Relaxed structures: Fm-3m Ir(110) on I-42d CuGaSe2(110)

4 cells of Ir(110) on 1 of CuGaSe2(110), with [1-11] along [1-11]; the film is strained by +3.2% and +1.8% in the plane and −1.1% along its normal. The learned potential PET-MAD placed the film on the substrate, for up to three pairs of terminations. DFT then relaxed up to 6 Å on each side of the interface, with the rest of the substrate held and the rest of the film rigid, and the same atoms of each slab alone.

The interface (Cu12Ga12Ir36Se24), relaxed in r2SCAN+rVV10:
84
Lattice="6.7912 0 0 -2.1829 6.4309 0 0 0 48" pbc="T T F"
Se 3.39 2.473 6.766
Se -1.146 5.7 7.108
Ga 3.076 0.388 7.686
Cu 5.298 3.41 7.712
Cu 2.5 3.028 8.908
Ga 6.724 0.004 9.105
Se 0.098 2.423 9.121
Se 2.306 5.522 9.116
Se 3.437 2.401 11.052
Ga -1.067 3.226 11.076
Se -1.071 5.647 11.096
Cu 1.205 6.423 11.061
Se 2.343 5.639 13.039
Cu 0 0 13.055
Se 0.021 2.399 13.07
Ga 2.304 3.215 13.055
Ga 3.396 0 15.033
Se 3.435 2.424 15.048
Cu -1.091 3.215 15.033
Se -1.07 5.615 15.017
Ga 0 0 17.011
Se 0.039 2.424 16.995
Cu 2.304 3.215 17.011
Se 2.326 5.615 17.026
Cu 3.396 0 18.988
Se 3.417 2.399 18.973
Ga -1.091 3.215 18.988
Se -1.052 5.639 19.004
Cu 0 0 20.966
Se 0.021 2.399 20.982
Ga 2.304 3.215 20.966
Se 2.343 5.639 20.951
Ga 3.396 0 22.944
Cu -1.091 3.215 22.944
Se -1.07 5.615 22.929
Se 3.435 2.424 22.959
Ga 0.016 0.02 24.938
Se 0.067 2.432 24.859
Se 2.358 5.586 24.897
Cu 2.324 3.195 24.951
Cu 3.324 0.096 26.677
Ga 5.641 3.193 26.791
Se 3.392 2.439 26.996
Se -1.088 5.664 26.953
Se 0.258 3.092 28.783
Se 2.087 5.651 28.771
Cu -1.273 5.919 29.436
Ga 3.475 2.549 29.502
Ir 3.277 0.234 30.664
Ir 1.074 1.826 30.667
Ir 5.594 3.448 30.663
Ir 3.347 5.002 30.666
Ir 5.573 1.016 31.988
Ir 3.317 2.639 32.039
Ir 1.083 4.231 32.02
Ir -1.163 5.84 31.968
Ir 3.306 0.216 33.304
Ir 1.044 1.819 33.293
Ir 5.6 3.428 33.298
Ir 3.352 5.051 33.302
Ir 5.569 1.02 34.665
Ir 3.326 2.627 34.685
Ir 1.077 4.235 34.673
Ir -1.164 5.845 34.654
Ir 3.295 0.214 36.001
Ir 1.051 1.822 36.001
Ir 5.599 3.429 36.001
Ir 3.355 5.037 36.001
Ir 5.568 1.018 37.315
Ir 3.324 2.625 37.315
Ir 1.081 4.233 37.315
Ir -1.163 5.841 37.315
Ir 3.295 0.216 38.671
Ir 1.052 1.824 38.671
Ir 5.599 3.432 38.671
Ir 3.356 5.04 38.671
Ir 5.571 1.018 40.082
Ir 3.328 2.626 40.082
Ir 1.084 4.234 40.082
Ir -1.16 5.841 40.082
Ir 3.299 0.212 41.22
Ir 1.056 1.82 41.22
Ir 5.603 3.428 41.22
Ir 3.36 5.035 41.22

The strained slab of Fm-3m Ir(110) alone (Ir36), relaxed in r2SCAN+rVV10:
36
Lattice="6.7912 0 0 -2.1829 6.4309 0 0 0 24" pbc="T T F"
Ir 3.303 0.213 6.799
Ir 1.059 1.821 6.799
Ir 5.607 3.429 6.799
Ir 3.363 5.036 6.799
Ir 5.577 1.017 7.941
Ir 3.334 2.624 7.941
Ir 1.09 4.232 7.941
Ir -1.153 5.84 7.941
Ir 3.303 0.213 9.345
Ir 1.059 1.821 9.345
Ir 5.607 3.428 9.345
Ir 3.363 5.036 9.345
Ir 5.576 1.017 10.68
Ir 3.333 2.625 10.68
Ir 1.089 4.233 10.68
Ir -1.154 5.841 10.68
Ir 3.303 0.213 12.004
Ir 1.059 1.821 12.004
Ir 5.607 3.428 12.004
Ir 3.363 5.036 12.004
Ir 5.576 1.017 13.318
Ir 3.332 2.624 13.318
Ir 1.089 4.232 13.318
Ir -1.155 5.84 13.318
Ir 3.303 0.216 14.675
Ir 1.06 1.823 14.675
Ir 5.607 3.431 14.675
Ir 3.364 5.039 14.675
Ir 5.579 1.017 16.085
Ir 3.335 2.625 16.085
Ir 1.092 4.233 16.085
Ir -1.152 5.84 16.085
Ir 3.307 0.211 17.224
Ir 1.063 1.819 17.224
Ir 5.611 3.427 17.224
Ir 3.367 5.034 17.224
